Relaxed structures from a DFT study of these cases:
- Br in place of one Al atom in the top plane of the Al/Rh-terminated RhAl(110) surface
- Br in place of one Al atom 2.2 Å below the Al/Rh-terminated RhAl(110) surface
- Br in place of one Al atom 4.3 Å below the Al/Rh-terminated RhAl(110) surface

They can include metastable forms, forms that only their symmetry keeps from distorting, and reference structures, such as a clean host or a free molecule. Many lattices were held, and may come from another functional. Learned potentials proposed many of the starting structures, and made any amorphous part.

A slab (35 Al, 1 Br and 36 Rh atoms), relaxed in rev-vdW-DF2 with the first 24 atoms held:
72
Lattice="8.9631 0 0 -2.9877 8.4505 0 0 0 24.1" pbc="T T F"
Rh 4.482 0 5.5
Al 1.992 0.704 5.5
Rh -0.498 1.408 5.5
Al 5.975 2.113 5.5
Rh 3.486 2.817 5.5
Al 0.996 3.521 5.5
Rh -1.494 4.225 5.5
Al 4.979 4.929 5.5
Rh 2.49 5.634 5.5
Al 0 6.338 5.5
Rh -2.49 7.042 5.5
Al 3.984 7.746 5.5
Al 0 0 7.613
Rh 6.473 0.704 7.613
Al 3.984 1.408 7.613
Rh 1.494 2.113 7.613
Al -0.996 2.817 7.613
Rh 5.477 3.521 7.613
Al 2.988 4.225 7.613
Rh 0.498 4.929 7.613
Al -1.992 5.634 7.613
Rh 4.482 6.338 7.613
Al 1.992 7.042 7.613
Rh -0.498 7.746 7.613
Rh 4.481 0 9.72
Al 1.989 0.703 9.711
Rh -0.499 1.408 9.713
Al 5.977 2.112 9.71
Rh 3.482 2.815 9.723
Al 0.995 3.522 9.713
Rh -1.492 4.228 9.714
Al 4.98 4.931 9.712
Rh 2.494 5.632 9.728
Al 0.001 6.338 9.714
Rh 6.472 7.042 9.717
Al 3.984 7.746 9.714
Rh 6.479 0.711 11.81
Al 3.982 1.41 11.841
Rh 1.476 2.104 11.818
Al -0.997 2.818 11.836
Rh 5.49 3.526 11.807
Rh 0.5 4.93 11.817
Al -1.987 5.638 11.841
Rh 4.491 6.339 11.829
Al 1.989 7.052 11.842
Rh -0.51 7.746 11.812
Al 5.972 8.449 11.842
Al 2.994 4.208 11.85
Rh 8.438 1.401 13.905
Rh 3.49 2.816 13.897
Rh -1.472 4.23 13.894
Rh 2.493 5.627 13.882
Rh -2.483 7.049 13.922
Rh 1.496 8.435 13.876
Al 2.018 0.728 13.973
Al 5.936 2.117 13.971
Al 1.005 3.508 13.965
Al 4.988 4.921 13.963
Al 0.002 6.346 13.967
Al 3.974 7.748 13.968
Rh 5.56 3.563 15.947
Rh 6.474 0.757 15.956
Rh 1.43 2.086 15.95
Rh 0.529 4.939 15.96
Rh 4.462 6.323 15.961
Al 2.008 7.004 16.029
Rh -0.557 7.769 15.96
Al 8.899 0.001 16.122
Al -0.957 2.829 16.128
Al 3.017 4.149 16.068
Al -1.979 5.648 16.128
Br 4.303 0.439 17.57

A slab (35 Al, 1 Br and 36 Rh atoms), relaxed in rev-vdW-DF2 with the first 24 atoms held:
72
Lattice="8.9631 0 0 -2.9877 8.4505 0 0 0 24.1" pbc="T T F"
Rh 4.482 0 5.5
Al 1.992 0.704 5.5
Rh -0.498 1.408 5.5
Al 5.975 2.113 5.5
Rh 3.486 2.817 5.5
Al 0.996 3.521 5.5
Rh -1.494 4.225 5.5
Al 4.979 4.929 5.5
Rh 2.49 5.634 5.5
Al 0 6.338 5.5
Rh -2.49 7.042 5.5
Al 3.984 7.746 5.5
Al 0 0 7.613
Rh 6.473 0.704 7.613
Al 3.984 1.408 7.613
Rh 1.494 2.113 7.613
Al -0.996 2.817 7.613
Rh 5.477 3.521 7.613
Al 2.988 4.225 7.613
Rh 0.498 4.929 7.613
Al -1.992 5.634 7.613
Rh 4.482 6.338 7.613
Al 1.992 7.042 7.613
Rh -0.498 7.746 7.613
Rh 4.482 0.001 9.721
Al 1.991 0.704 9.711
Rh -0.499 1.409 9.711
Al 5.977 2.113 9.71
Rh 3.486 2.816 9.722
Al 0.997 3.522 9.714
Rh -1.491 4.227 9.715
Al 4.979 4.931 9.713
Rh 2.489 5.634 9.727
Al 0.001 6.338 9.714
Rh 6.472 7.041 9.712
Al 3.983 7.745 9.713
Rh 6.478 0.71 11.808
Al 3.985 1.41 11.846
Rh 1.486 2.107 11.813
Al -0.991 2.82 11.836
Rh 5.49 3.523 11.808
Rh 0.501 4.931 11.823
Al -1.99 5.635 11.834
Rh 4.484 6.337 11.817
Rh -0.508 7.745 11.81
Al 5.975 8.449 11.83
Al 2.995 4.214 11.853
Al 1.989 7.055 11.854
Rh 4.487 0 13.899
Rh 8.458 1.394 13.882
Rh 3.5 2.826 13.897
Rh -1.485 4.233 13.9
Rh 2.503 5.639 13.895
Rh 6.458 7.043 13.887
Al 2.033 0.718 13.975
Al 5.957 2.11 13.976
Al 1.01 3.519 13.966
Al 4.989 4.921 13.973
Al 0.004 6.343 13.964
Al 3.975 7.756 13.972
Rh 1.462 2.089 15.94
Rh -0.571 7.709 15.939
Rh 6.538 0.781 15.991
Rh 5.593 3.525 15.995
Rh 0.558 4.958 15.972
Rh 4.471 6.33 15.968
Al 8.926 0 16.108
Al -0.889 2.855 16.098
Al 3.026 4.17 16.063
Al -1.968 5.63 16.128
Al 1.985 7.117 16.065
Br 4.976 1.783 17.77

A slab (35 Al, 1 Br and 36 Rh atoms), relaxed in rev-vdW-DF2 with the first 24 atoms held:
72
Lattice="8.9631 0 0 -2.9877 8.4505 0 0 0 24.1" pbc="T T F"
Rh 4.482 0 5.5
Al 1.992 0.704 5.5
Rh -0.498 1.408 5.5
Al 5.975 2.113 5.5
Rh 3.486 2.817 5.5
Al 0.996 3.521 5.5
Rh -1.494 4.225 5.5
Al 4.979 4.929 5.5
Rh 2.49 5.634 5.5
Al 0 6.338 5.5
Rh -2.49 7.042 5.5
Al 3.984 7.746 5.5
Al 0 0 7.613
Rh 6.473 0.704 7.613
Al 3.984 1.408 7.613
Rh 1.494 2.113 7.613
Al -0.996 2.817 7.613
Rh 5.477 3.521 7.613
Al 2.988 4.225 7.613
Rh 0.498 4.929 7.613
Al -1.992 5.634 7.613
Rh 4.482 6.338 7.613
Al 1.992 7.042 7.613
Rh -0.498 7.746 7.613
Rh 4.492 0.005 9.713
Al 1.992 0.703 9.711
Rh 8.463 1.407 9.723
Al 5.975 2.113 9.72
Rh 3.488 2.818 9.723
Al 0.996 3.523 9.711
Rh 7.459 4.22 9.713
Al 4.98 4.93 9.72
Rh 2.503 5.636 9.714
Al 0 6.338 9.71
Rh 6.461 7.04 9.714
Al 3.983 7.746 9.72
Al 8.957 0.004 11.848
Rh 6.471 0.702 11.835
Al 3.984 1.417 11.847
Rh 1.494 2.113 11.82
Al 7.967 2.809 11.847
Rh 5.48 3.523 11.835
Al 2.994 4.222 11.849
Rh 0.511 4.896 11.769
Al -1.984 5.639 11.838
Rh 4.482 6.338 11.837
Al 1.984 7.036 11.839
Rh -0.51 7.779 11.769
Rh 4.49 0.038 13.912
Rh 8.46 1.407 13.927
Rh 3.492 2.819 13.927
Rh 7.462 4.188 13.912
Rh 2.521 5.608 13.919
Rh 6.443 7.068 13.918
Al 1.977 0.752 13.968
Al 5.976 2.113 13.997
Al 1.012 3.474 13.968
Al 4.98 4.935 14.009
Al 3.983 7.741 14.009
Br -0.002 6.338 14.277
Rh 6.476 0.705 16.002
Rh 1.494 2.113 16.02
Rh 5.477 3.521 16.002
Rh 4.483 6.338 16.021
Rh 0.535 4.824 16.05
Rh -0.533 7.853 16.051
Al 8.938 0.011 16.229
Al 3.995 1.43 16.223
Al 7.957 2.796 16.223
Al 3.015 4.215 16.229
Al 2.059 7.069 16.347
Al 6.907 5.608 16.351

A slab (35 Al, 1 Br and 36 Rh atoms), relaxed in rev-vdW-DF2 with the first 24 atoms held:
72
Lattice="8.9631 0 0 -2.9877 8.4505 0 0 0 24.1" pbc="T T F"
Rh 4.482 0 5.5
Al 1.992 0.704 5.5
Rh -0.498 1.408 5.5
Al 5.975 2.113 5.5
Rh 3.486 2.817 5.5
Al 0.996 3.521 5.5
Rh -1.494 4.225 5.5
Al 4.979 4.929 5.5
Rh 2.49 5.634 5.5
Al 0 6.338 5.5
Rh -2.49 7.042 5.5
Al 3.984 7.746 5.5
Al 0 0 7.613
Rh 6.473 0.704 7.613
Al 3.984 1.408 7.613
Rh 1.494 2.113 7.613
Al -0.996 2.817 7.613
Rh 5.477 3.521 7.613
Al 2.988 4.225 7.613
Rh 0.498 4.929 7.613
Al -1.992 5.634 7.613
Rh 4.482 6.338 7.613
Al 1.992 7.042 7.613
Rh -0.498 7.746 7.613
Rh 4.482 0 9.733
Al 1.989 0.696 9.726
Rh 8.459 1.406 9.725
Al 5.981 2.108 9.726
Rh 3.499 2.776 9.678
Al 0.984 3.517 9.713
Rh -1.494 4.225 9.717
Al 4.992 4.933 9.713
Rh 2.477 5.675 9.678
Al -0.006 6.342 9.726
Rh -2.484 7.044 9.725
Al 3.986 7.754 9.726
Al 0 0 11.873
Rh 6.477 0.704 11.853
Al 3.994 1.379 11.869
Rh 1.455 2.059 11.86
Al 7.963 2.812 11.875
Rh 5.54 3.505 11.858
Br 2.988 4.225 11.911
Rh 0.436 4.945 11.858
Al -1.987 5.639 11.875
Rh 4.521 6.391 11.86
Al 1.982 7.071 11.869
Rh -0.501 7.747 11.853
Rh 4.482 0 13.951
Al 1.988 0.695 14.031
Rh 8.457 1.403 13.956
Al 5.984 2.109 14.029
Rh 3.495 2.783 13.995
Rh -1.494 4.225 13.964
Rh 2.481 5.668 13.995
Al -0.008 6.342 14.029
Rh -2.481 7.048 13.956
Al 3.989 7.755 14.031
Al 0.966 3.51 14.06
Al 5.01 4.94 14.06
Rh 6.472 0.705 16.029
Rh 1.486 2.106 16.041
Rh 5.481 3.516 16.04
Rh 0.495 4.934 16.04
Rh 4.49 6.344 16.041
Rh -0.496 7.745 16.029
Al 0 0 16.206
Al 3.98 1.409 16.212
Al 7.963 2.821 16.212
Al 2.988 4.225 16.229
Al -1.987 5.63 16.212
Al 1.996 7.041 16.212
